Relaxed structures from a DFT study of P on Ir's site at the 1/2⟨110⟩ edge dislocation in Ir (Fm-3m)

They can include metastable forms and reference structures, such as a clean host or a free molecule. Learned potentials proposed many of the starting structures, and made any amorphous part.

The defect in the dipole's cell (Ir743P), relaxed in PBEsol with the first 504 atoms held:
744
Lattice="42.242 0 0 0.0701 26.5451 2.3458 0 0 9.383" pbc="T T T"
Ir 19.674 1.133 0.743
Ir 2.668 1.22 0.73
Ir 16.853 1.278 0.72
Ir 5.489 1.352 0.706
Ir 8.315 1.439 0.677
Ir 11.181 1.449 0.669
Ir 14.026 1.4 0.69
Ir 28.224 7.383 0.734
Ir 30.926 7.353 0.733
Ir 33.63 7.372 0.733
Ir 36.332 7.435 0.734
Ir 25.526 7.457 0.736
Ir 39.026 7.532 0.736
Ir 22.84 7.565 0.741
Ir 41.702 7.654 0.747
Ir 39.303 0.955 0.769
Ir 42.103 1.085 0.75
Ir 20.177 7.7 0.76
Ir 2.107 7.796 0.775
Ir 17.555 7.863 0.803
Ir 4.707 7.96 0.83
Ir 7.276 8.044 0.896
Ir 9.841 8.022 0.949
Ir 12.414 8.031 0.931
Ir 14.977 8.009 0.867
Ir 6.8 3.602 1.431
Ir 9.733 3.622 1.377
Ir 12.665 3.618 1.392
Ir 37.836 3.08 1.538
Ir 21.181 3.238 1.515
Ir 40.616 3.198 1.523
Ir 1.162 3.329 1.503
Ir 18.383 3.382 1.49
Ir 3.962 3.468 1.474
Ir 15.565 3.534 1.456
Ir 26.924 9.634 1.507
Ir 29.598 9.582 1.502
Ir 32.273 9.576 1.502
Ir 34.949 9.616 1.505
Ir 24.257 9.728 1.515
Ir 37.622 9.698 1.511
Ir 40.283 9.813 1.522
Ir 0.686 9.95 1.541
Ir 21.604 9.854 1.529
Ir 40.096 16.521 1.542
Ir 18.97 10.005 1.554
Ir 3.313 10.1 1.57
Ir 5.931 10.223 1.606
Ir 13.737 10.248 1.623
Ir 16.351 10.158 1.589
Ir 8.541 10.271 1.633
Ir 11.137 10.272 1.638
Ir 0.492 16.664 1.564
Ir 19.172 16.71 1.567
Ir 3.149 16.787 1.577
Ir 16.514 16.827 1.579
Ir 5.818 16.881 1.584
Ir 8.494 16.936 1.588
Ir 11.169 16.945 1.59
Ir 13.844 16.908 1.586
Ir 8.284 5.759 2.011
Ir 11.192 5.761 1.983
Ir 14.15 5.728 2.069
Ir 17.116 5.632 2.23
Ir 5.264 5.703 2.182
Ir 30.916 5.138 2.314
Ir 25.435 5.249 2.306
Ir 28.178 5.171 2.312
Ir 33.652 5.159 2.313
Ir 36.393 5.227 2.308
Ir 39.138 5.327 2.3
Ir 22.684 5.359 2.296
Ir 41.892 5.447 2.288
Ir 19.923 5.49 2.277
Ir 2.424 5.579 2.26
Ir 36.253 11.873 2.282
Ir 22.99 12.017 2.301
Ir 38.904 11.98 2.296
Ir 41.544 12.115 2.315
Ir 20.355 12.164 2.323
Ir 1.937 12.261 2.339
Ir 41.312 18.822 2.337
Ir 40.864 25.39 2.347
Ir 1.424 25.523 2.329
Ir 4.221 25.648 2.309
Ir 18.241 25.573 2.321
Ir 7.017 25.749 2.291
Ir 15.44 25.696 2.301
Ir 9.823 25.798 2.282
Ir 12.638 25.779 2.285
Ir 17.726 12.317 2.352
Ir 4.569 12.395 2.368
Ir 15.094 12.433 2.383
Ir 7.204 12.476 2.398
Ir 9.835 12.503 2.415
Ir 12.462 12.49 2.409
Ir 1.739 18.95 2.353
Ir 17.926 18.993 2.353
Ir 4.428 19.056 2.357
Ir 7.128 19.131 2.358
Ir 15.235 19.091 2.356
Ir 9.832 19.166 2.358
Ir 12.534 19.152 2.358
Ir 6.901 1.404 3.036
Ir 12.611 1.437 3.022
Ir 9.741 1.451 3.015
Ir 40.702 1.019 3.105
Ir 1.263 1.153 3.086
Ir 18.266 1.205 3.077
Ir 4.078 1.289 3.065
Ir 15.44 1.345 3.052
Ir 26.874 7.415 3.08
Ir 29.575 7.362 3.079
Ir 32.278 7.357 3.079
Ir 34.981 7.399 3.079
Ir 24.181 7.507 3.083
Ir 37.68 7.48 3.08
Ir 21.505 7.63 3.094
Ir 40.367 7.59 3.086
Ir 0.788 7.722 3.104
Ir 18.86 7.777 3.123
Ir 3.413 7.877 3.145
Ir 40.161 14.284 3.102
Ir 0.554 14.429 3.126
Ir 19.109 14.479 3.132
Ir 3.196 14.561 3.144
Ir 16.465 14.604 3.149
Ir 0.226 21.094 3.146
Ir 2.979 21.211 3.135
Ir 5.723 21.307 3.128
Ir 13.938 21.339 3.125
Ir 16.682 21.254 3.132
Ir 8.463 21.368 3.123
Ir 11.2 21.38 3.123
Ir 16.264 7.949 3.179
Ir 5.994 8.019 3.209
Ir 13.695 8.034 3.247
Ir 5.849 14.661 3.157
Ir 8.505 14.715 3.168
Ir 11.159 14.723 3.171
Ir 13.813 14.687 3.163
Ir 8.557 8.041 3.273
Ir 11.129 8.018 3.297
Ir 8.262 3.624 3.741
Ir 11.193 3.619 3.722
Ir 19.783 3.308 3.849
Ir 2.56 3.398 3.836
Ir 5.374 3.54 3.803
Ir 16.979 3.456 3.82
Ir 14.134 3.597 3.773
Ir 28.261 9.602 3.85
Ir 30.936 9.573 3.847
Ir 33.611 9.59 3.849
Ir 36.449 3.028 3.89
Ir 39.225 3.137 3.877
Ir 22.576 3.172 3.871
Ir 42.009 3.262 3.859
Ir 25.59 9.676 3.856
Ir 36.286 9.652 3.853
Ir 22.928 9.787 3.867
Ir 38.954 9.752 3.861
Ir 20.285 9.927 3.886
Ir 41.608 9.879 3.876
Ir 2.001 10.024 3.9
Ir 17.659 10.085 3.916
Ir 4.623 10.17 3.934
Ir 41.413 16.594 3.9
Ir 1.818 16.728 3.917
Ir 4.482 16.838 3.927
Ir 17.845 16.773 3.92
Ir 7.156 16.914 3.933
Ir 9.832 16.946 3.935
Ir 12.507 16.933 3.934
Ir 15.18 16.873 3.929
Ir 40.962 23.214 3.93
Ir 1.507 23.342 3.911
Ir 18.154 23.39 3.906
Ir 4.286 23.459 3.897
Ir 7.058 23.548 3.886
Ir 15.374 23.501 3.892
Ir 9.83 23.593 3.882
Ir 12.601 23.575 3.884
Ir 15.043 10.213 3.953
Ir 7.238 10.257 3.968
Ir 9.84 10.274 3.984
Ir 12.435 10.265 3.979
Ir 9.744 5.763 4.33
Ir 6.777 5.737 4.43
Ir 12.648 5.752 4.35
Ir 15.676 5.691 4.517
Ir 24.061 5.301 4.647
Ir 37.765 5.274 4.65
Ir 21.305 5.423 4.634
Ir 40.514 5.385 4.641
Ir 1.031 5.513 4.623
Ir 3.833 5.646 4.58
Ir 18.526 5.561 4.604
Ir 37.58 11.921 4.634
Ir 5.619 25.703 4.646
Ir 14.04 25.745 4.637
Ir 8.418 25.781 4.63
Ir 11.232 25.798 4.628
Ir 32.284 5.142 4.66
Ir 26.807 5.205 4.655
Ir 35.022 5.188 4.657
Ir 40.225 12.045 4.651
Ir 21.671 12.089 4.657
Ir 0.62 12.187 4.672
Ir 19.04 12.241 4.683
Ir 3.253 12.332 4.699
Ir 5.886 12.443 4.729
Ir 16.41 12.382 4.713
Ir 13.778 12.468 4.744
Ir 0.401 18.888 4.692
Ir 3.081 19.006 4.701
Ir 16.582 19.046 4.701
Ir 5.777 19.098 4.703
Ir 13.885 19.127 4.703
Ir 8.48 19.154 4.704
Ir 11.183 19.165 4.704
Ir 39.46 25.323 4.703
Ir 19.644 25.504 4.677
Ir 42.266 25.457 4.684
Ir 2.823 25.587 4.665
Ir 16.84 25.638 4.656
Ir 8.52 12.495 4.755
Ir 11.148 12.501 4.761
Ir 19.675 1.132 5.434
Ir 42.103 1.085 5.442
Ir 2.668 1.22 5.422
Ir 16.853 1.279 5.411
Ir 5.489 1.353 5.398
Ir 8.315 1.439 5.369
Ir 11.181 1.449 5.36
Ir 14.027 1.4 5.381
Ir 28.224 7.383 5.425
Ir 30.926 7.353 5.424
Ir 33.63 7.372 5.425
Ir 36.332 7.435 5.425
Ir 25.526 7.457 5.427
Ir 39.026 7.532 5.428
Ir 22.84 7.565 5.433
Ir 41.702 7.653 5.439
Ir 38.845 14.211 5.434
Ir 39.303 0.955 5.46
Ir 20.177 7.7 5.451
Ir 2.107 7.796 5.467
Ir 17.555 7.863 5.494
Ir 4.706 7.96 5.521
Ir 20.427 14.406 5.467
Ir 41.478 14.357 5.46
Ir 1.874 14.498 5.481
Ir 17.789 14.546 5.487
Ir 4.521 14.617 5.497
Ir 7.177 14.694 5.509
Ir 9.832 14.725 5.517
Ir 12.485 14.711 5.514
Ir 15.139 14.652 5.502
Ir 41.089 21.03 5.501
Ir 1.604 21.155 5.486
Ir 18.057 21.2 5.483
Ir 4.352 21.263 5.477
Ir 7.094 21.343 5.471
Ir 15.309 21.3 5.474
Ir 9.832 21.38 5.468
Ir 12.568 21.366 5.469
Ir 7.276 8.044 5.588
Ir 9.841 8.022 5.641
Ir 12.414 8.031 5.622
Ir 14.977 8.009 5.559
Ir 15.564 3.534 6.148
Ir 6.8 3.602 6.122
Ir 9.733 3.622 6.068
Ir 12.665 3.618 6.084
Ir 37.836 3.08 6.229
Ir 21.181 3.238 6.207
Ir 40.616 3.198 6.214
Ir 1.162 3.329 6.194
Ir 18.384 3.381 6.181
Ir 3.962 3.468 6.166
Ir 26.924 9.634 6.198
Ir 29.598 9.582 6.194
Ir 32.273 9.576 6.193
Ir 34.949 9.616 6.197
Ir 24.257 9.728 6.206
Ir 37.622 9.698 6.203
Ir 40.283 9.813 6.213
Ir 0.686 9.95 6.232
Ir 21.604 9.854 6.221
Ir 18.97 10.005 6.245
Ir 40.096 16.521 6.234
Ir 2.897 23.403 6.249
Ir 16.763 23.449 6.244
Ir 5.673 23.508 6.236
Ir 13.988 23.544 6.232
Ir 8.444 23.577 6.229
Ir 11.215 23.592 6.228
Ir 3.313 10.1 6.262
Ir 5.931 10.223 6.298
Ir 13.737 10.248 6.314
Ir 16.351 10.158 6.28
Ir 8.541 10.271 6.324
Ir 11.137 10.272 6.33
Ir 0.492 16.664 6.256
Ir 19.172 16.71 6.259
Ir 3.149 16.787 6.269
Ir 16.514 16.827 6.271
Ir 5.818 16.881 6.276
Ir 8.494 16.936 6.28
Ir 11.169 16.945 6.281
Ir 13.844 16.908 6.277
Ir 0.115 23.28 6.266
Ir 8.284 5.759 6.702
Ir 11.192 5.761 6.675
Ir 14.15 5.728 6.76
Ir 17.116 5.632 6.922
Ir 5.264 5.703 6.873
Ir 30.916 5.138 7.006
Ir 25.435 5.249 6.998
Ir 28.178 5.17 7.004
Ir 33.652 5.159 7.005
Ir 36.393 5.227 7
Ir 39.138 5.327 6.992
Ir 22.684 5.359 6.987
Ir 41.892 5.447 6.98
Ir 19.923 5.49 6.968
Ir 2.424 5.579 6.952
Ir 36.253 11.873 6.973
Ir 22.99 12.017 6.993
Ir 38.904 11.98 6.988
Ir 41.544 12.115 7.006
Ir 20.355 12.164 7.015
Ir 1.936 12.261 7.031
Ir 17.726 12.317 7.043
Ir 41.312 18.822 7.029
Ir 1.739 18.95 7.044
Ir 17.926 18.993 7.044
Ir 4.428 19.056 7.048
Ir 7.128 19.131 7.049
Ir 15.235 19.091 7.048
Ir 9.832 19.166 7.05
Ir 12.534 19.152 7.049
Ir 40.864 25.39 7.039
Ir 1.424 25.523 7.02
Ir 4.221 25.648 7.001
Ir 18.241 25.573 7.013
Ir 7.017 25.749 6.983
Ir 15.441 25.696 6.992
Ir 9.823 25.798 6.973
Ir 12.638 25.779 6.977
Ir 4.569 12.395 7.059
Ir 15.094 12.433 7.075
Ir 7.204 12.476 7.089
Ir 9.835 12.503 7.106
Ir 12.462 12.49 7.101
Ir 15.44 1.345 7.743
Ir 6.901 1.405 7.728
Ir 12.611 1.437 7.714
Ir 9.741 1.451 7.706
Ir 40.702 1.019 7.797
Ir 1.264 1.153 7.778
Ir 18.266 1.205 7.769
Ir 4.078 1.289 7.756
Ir 26.874 7.415 7.772
Ir 29.575 7.362 7.77
Ir 32.278 7.357 7.77
Ir 34.981 7.399 7.771
Ir 24.181 7.507 7.775
Ir 37.68 7.48 7.772
Ir 21.505 7.63 7.786
Ir 40.367 7.59 7.777
Ir 0.788 7.722 7.796
Ir 18.86 7.777 7.815
Ir 3.413 7.877 7.837
Ir 40.161 14.284 7.794
Ir 0.554 14.429 7.817
Ir 19.109 14.479 7.824
Ir 3.196 14.561 7.835
Ir 16.465 14.604 7.841
Ir 5.849 14.661 7.849
Ir 0.226 21.094 7.838
Ir 2.979 21.211 7.827
Ir 5.723 21.307 7.819
Ir 13.938 21.339 7.817
Ir 16.682 21.254 7.824
Ir 8.463 21.368 7.815
Ir 11.2 21.38 7.814
Ir 16.264 7.949 7.87
Ir 5.994 8.019 7.9
Ir 13.695 8.034 7.938
Ir 8.505 14.715 7.86
Ir 11.159 14.723 7.863
Ir 13.813 14.687 7.855
Ir 8.558 8.041 7.964
Ir 11.129 8.018 7.988
Ir 8.262 3.625 8.433
Ir 11.194 3.619 8.413
Ir 19.783 3.308 8.541
Ir 2.56 3.398 8.527
Ir 5.374 3.54 8.494
Ir 16.979 3.456 8.511
Ir 14.134 3.597 8.465
Ir 28.261 9.602 8.542
Ir 30.935 9.573 8.539
Ir 33.611 9.59 8.54
Ir 25.59 9.676 8.547
Ir 36.286 9.652 8.545
Ir 36.449 3.028 8.582
Ir 39.225 3.137 8.568
Ir 22.576 3.172 8.562
Ir 42.009 3.262 8.551
Ir 22.928 9.787 8.558
Ir 38.954 9.752 8.553
Ir 20.285 9.927 8.577
Ir 41.608 9.879 8.567
Ir 2.001 10.024 8.591
Ir 17.659 10.085 8.608
Ir 4.623 10.17 8.625
Ir 15.043 10.213 8.644
Ir 41.413 16.594 8.592
Ir 1.818 16.728 8.609
Ir 4.482 16.838 8.619
Ir 17.845 16.773 8.612
Ir 7.156 16.914 8.624
Ir 9.832 16.946 8.627
Ir 12.507 16.933 8.625
Ir 15.18 16.873 8.62
Ir 40.962 23.214 8.622
Ir 1.507 23.342 8.603
Ir 18.154 23.39 8.598
Ir 4.286 23.459 8.588
Ir 7.058 23.548 8.577
Ir 15.374 23.501 8.583
Ir 9.83 23.593 8.574
Ir 12.601 23.575 8.575
Ir 7.238 10.257 8.659
Ir 9.84 10.274 8.675
Ir 12.435 10.265 8.671
Ir 9.744 5.764 9.022
Ir 12.648 5.752 9.041
Ir 6.776 5.737 9.122
Ir 15.676 5.691 9.209
Ir 26.807 5.205 9.347
Ir 35.022 5.188 9.348
Ir 24.061 5.301 9.339
Ir 37.765 5.274 9.342
Ir 21.305 5.423 9.326
Ir 40.515 5.385 9.332
Ir 1.031 5.513 9.315
Ir 3.833 5.646 9.271
Ir 18.526 5.561 9.295
Ir 37.58 11.921 9.326
Ir 40.225 12.045 9.342
Ir 21.671 12.089 9.349
Ir 16.84 25.638 9.348
Ir 5.619 25.703 9.337
Ir 14.04 25.745 9.329
Ir 8.418 25.781 9.322
Ir 11.232 25.798 9.319
Ir 32.284 5.142 9.352
Ir 0.62 12.187 9.363
Ir 19.04 12.241 9.374
Ir 3.253 12.332 9.39
Ir 5.886 12.443 9.421
Ir 16.41 12.382 9.404
Ir 8.52 12.495 9.446
Ir 13.777 12.468 9.436
Ir 0.401 18.888 9.384
Ir 3.081 19.006 9.393
Ir 16.582 19.046 9.392
Ir 5.777 19.098 9.395
Ir 13.885 19.127 9.395
Ir 8.48 19.154 9.395
Ir 11.183 19.165 9.395
Ir 39.46 25.323 9.395
Ir 19.644 25.504 9.369
Ir 42.266 25.457 9.375
Ir 2.823 25.587 9.356
Ir 11.148 12.501 9.452
Ir 38.845 14.211 10.126
Ir 20.427 14.406 10.159
Ir 41.478 14.357 10.152
Ir 1.874 14.498 10.172
Ir 17.789 14.546 10.179
Ir 4.521 14.617 10.188
Ir 7.177 14.694 10.201
Ir 9.832 14.725 10.209
Ir 12.485 14.711 10.206
Ir 15.139 14.652 10.194
Ir 41.089 21.03 10.192
Ir 1.604 21.155 10.178
Ir 18.057 21.2 10.175
Ir 4.352 21.263 10.168
Ir 7.094 21.343 10.162
Ir 15.309 21.3 10.166
Ir 9.832 21.38 10.16
Ir 12.568 21.366 10.161
Ir 2.897 23.403 10.941
Ir 16.763 23.449 10.936
Ir 5.673 23.508 10.928
Ir 13.988 23.544 10.924
Ir 8.444 23.577 10.92
Ir 11.215 23.592 10.92
Ir 0.115 23.28 10.957
Ir 28.12 0.692 0.754
Ir 30.91 0.656 0.757
Ir 33.714 0.745 0.762
Ir 25.308 0.841 0.751
Ir 36.525 0.86 0.772
Ir 22.482 1 0.753
Ir 29.528 2.9 1.532
Ir 32.285 2.913 1.532
Ir 26.768 2.976 1.526
Ir 35.059 2.989 1.535
Ir 23.983 3.102 1.521
Ir 29.626 16.165 1.494
Ir 32.207 16.2 1.489
Ir 27.045 16.271 1.508
Ir 34.816 16.292 1.512
Ir 24.44 16.426 1.538
Ir 37.445 16.398 1.533
Ir 21.814 16.57 1.558
P 29.566 21.146 1.915
Ir 28.279 11.796 2.283
Ir 30.941 11.767 2.28
Ir 33.596 11.81 2.285
Ir 25.632 11.902 2.295
Ir 30.867 18.34 2.253
Ir 28.404 18.372 2.262
Ir 33.413 18.441 2.281
Ir 25.861 18.571 2.317
Ir 36.006 18.563 2.311
Ir 23.248 18.723 2.338
Ir 38.636 18.685 2.33
Ir 20.602 18.865 2.349
Ir 29.578 24.926 2.334
Ir 26.69 25.122 2.342
Ir 23.84 25.303 2.341
Ir 21.037 25.444 2.334
Ir 32.46 25.047 2.35
Ir 35.304 25.18 2.356
Ir 38.091 25.282 2.354
Ir 29.516 0.643 3.105
Ir 32.31 0.694 3.108
Ir 26.718 0.762 3.102
Ir 35.128 0.81 3.115
Ir 23.888 0.929 3.1
Ir 37.922 0.912 3.116
Ir 21.076 1.069 3.094
Ir 29.619 13.969 3.056
Ir 32.249 13.993 3.061
Ir 26.994 14.063 3.075
Ir 34.887 14.058 3.075
Ir 24.364 14.186 3.096
Ir 37.52 14.164 3.086
Ir 21.739 14.331 3.113
Ir 22.135 21.008 3.141
Ir 39.751 20.962 3.149
Ir 19.412 21.138 3.139
Ir 27.695 20.677 3.246
Ir 34.273 20.759 3.167
Ir 24.866 20.87 3.155
Ir 37.026 20.851 3.151
Ir 31.417 20.663 3.29
Ir 30.907 16.172 3.848
Ir 28.151 2.93 3.872
Ir 30.904 2.896 3.876
Ir 33.671 2.949 3.881
Ir 25.377 3.04 3.871
Ir 28.353 16.225 3.864
Ir 33.515 16.234 3.853
Ir 25.741 16.339 3.875
Ir 36.131 16.34 3.871
Ir 23.124 16.493 3.895
Ir 38.761 16.462 3.887
Ir 20.496 16.642 3.91
Ir 26.468 22.947 3.929
Ir 32.702 22.865 3.936
Ir 35.465 22.997 3.933
Ir 23.69 23.129 3.924
Ir 38.218 23.1 3.93
Ir 20.921 23.266 3.915
Ir 29.547 22.696 4.093
Ir 26.951 11.84 4.634
Ir 29.609 11.79 4.623
Ir 32.271 11.781 4.627
Ir 34.929 11.835 4.631
Ir 24.305 11.951 4.644
Ir 27.142 18.449 4.649
Ir 32.11 18.38 4.611
Ir 34.685 18.52 4.635
Ir 29.631 18.959 4.552
Ir 29.548 5.133 4.658
Ir 37.31 18.625 4.668
Ir 24.566 18.653 4.667
Ir 21.931 18.795 4.691
Ir 39.963 18.751 4.684
Ir 19.267 18.931 4.698
Ir 28.15 24.997 4.668
Ir 31.006 24.956 4.668
Ir 33.897 25.127 4.701
Ir 25.253 25.225 4.689
Ir 36.699 25.231 4.702
Ir 22.437 25.377 4.684
Ir 28.119 0.69 5.441
Ir 30.911 0.654 5.445
Ir 25.3 0.85 5.448
Ir 22.484 1 5.443
Ir 28.299 14.007 5.409
Ir 30.939 13.972 5.403
Ir 33.571 14.015 5.412
Ir 25.676 14.116 5.43
Ir 36.203 14.111 5.427
Ir 33.723 0.754 5.458
Ir 36.524 0.86 5.463
Ir 23.053 14.26 5.451
Ir 32.949 20.69 5.527
Ir 26.212 20.774 5.504
Ir 35.669 20.805 5.513
Ir 23.493 20.94 5.499
Ir 38.382 20.907 5.497
Ir 20.78 21.076 5.487
Ir 29.528 2.899 6.224
Ir 32.282 2.912 6.223
Ir 26.771 2.975 6.216
Ir 35.063 2.994 6.229
Ir 23.978 3.107 6.216
Ir 29.625 16.169 6.192
Ir 32.213 16.202 6.191
Ir 27.042 16.277 6.212
Ir 34.817 16.292 6.211
Ir 24.438 16.426 6.237
Ir 37.446 16.399 6.226
Ir 29.555 20.878 6.17
Ir 21.814 16.57 6.251
Ir 27.821 22.84 6.261
Ir 31.333 22.78 6.252
Ir 34.079 22.948 6.283
Ir 25.08 23.053 6.273
Ir 36.848 23.05 6.28
Ir 22.3 23.201 6.265
Ir 39.606 23.156 6.275
Ir 19.529 23.329 6.256
Ir 30.856 18.35 6.943
Ir 28.28 11.796 6.974
Ir 30.94 11.766 6.971
Ir 33.596 11.811 6.977
Ir 25.633 11.903 6.987
Ir 28.427 18.412 6.979
Ir 33.403 18.451 6.979
Ir 25.869 18.575 7.01
Ir 36.003 18.564 6.999
Ir 23.249 18.724 7.028
Ir 38.634 18.687 7.022
Ir 20.604 18.866 7.041
Ir 29.583 24.887 7.02
Ir 26.679 25.128 7.038
Ir 32.47 25.054 7.044
Ir 35.304 25.181 7.047
Ir 23.841 25.304 7.033
Ir 38.092 25.283 7.046
Ir 21.036 25.444 7.025
Ir 29.618 13.974 7.745
Ir 29.516 0.643 7.789
Ir 32.302 0.686 7.793
Ir 26.727 0.754 7.786
Ir 35.13 0.81 7.807
Ir 23.884 0.93 7.793
Ir 37.922 0.912 7.807
Ir 21.077 1.069 7.785
Ir 32.25 13.99 7.753
Ir 26.991 14.058 7.767
Ir 34.884 14.061 7.767
Ir 24.365 14.187 7.788
Ir 37.519 14.165 7.779
Ir 21.74 14.332 7.805
Ir 37.03 20.85 7.842
Ir 22.133 21.006 7.833
Ir 39.756 20.961 7.84
Ir 19.408 21.138 7.83
Ir 27.601 20.704 7.898
Ir 31.539 20.666 7.9
Ir 34.273 20.762 7.874
Ir 24.874 20.869 7.856
Ir 30.899 16.169 8.542
Ir 33.503 16.245 8.546
Ir 29.604 22.536 8.502
Ir 28.151 2.929 8.565
Ir 30.905 2.895 8.568
Ir 33.668 2.944 8.569
Ir 25.382 3.033 8.559
Ir 28.357 16.215 8.555
Ir 36.125 16.342 8.563
Ir 25.751 16.351 8.567
Ir 23.13 16.495 8.587
Ir 38.758 16.464 8.579
Ir 20.499 16.644 8.602
Ir 32.702 22.883 8.643
Ir 26.451 22.964 8.636
Ir 35.47 22.997 8.623
Ir 23.685 23.128 8.613
Ir 38.219 23.099 8.621
Ir 20.922 23.265 8.605
Ir 29.548 5.132 9.349
Ir 26.95 11.838 9.326
Ir 29.609 11.788 9.315
Ir 32.272 11.778 9.319
Ir 34.928 11.836 9.323
Ir 24.305 11.951 9.336
Ir 31.975 18.425 9.299
Ir 27.267 18.493 9.332
Ir 34.64 18.521 9.329
Ir 24.608 18.649 9.36
Ir 37.285 18.628 9.36
Ir 21.953 18.795 9.383
Ir 39.956 18.751 9.375
Ir 19.272 18.931 9.389
Ir 30.984 24.937 9.363
Ir 28.164 24.98 9.359
Ir 33.901 25.127 9.396
Ir 25.247 25.227 9.386
Ir 36.7 25.231 9.393
Ir 22.436 25.376 9.376
Ir 29.612 19.744 9.516
Ir 28.302 14 10.098
Ir 30.938 13.966 10.09
Ir 33.568 14.02 10.102
Ir 25.678 14.119 10.119
Ir 36.202 14.111 10.119
Ir 23.055 14.26 10.143
Ir 32.927 20.693 10.226
Ir 26.214 20.78 10.203
Ir 35.666 20.799 10.198
Ir 23.497 20.935 10.184
Ir 38.38 20.905 10.185
Ir 20.783 21.073 10.176
Ir 27.912 22.815 10.912
Ir 31.246 22.765 10.917
Ir 19.533 23.328 10.947
Ir 34.076 22.943 10.979
Ir 36.842 23.049 10.97
Ir 25.087 23.051 10.975
Ir 22.305 23.199 10.956
Ir 39.602 23.155 10.966
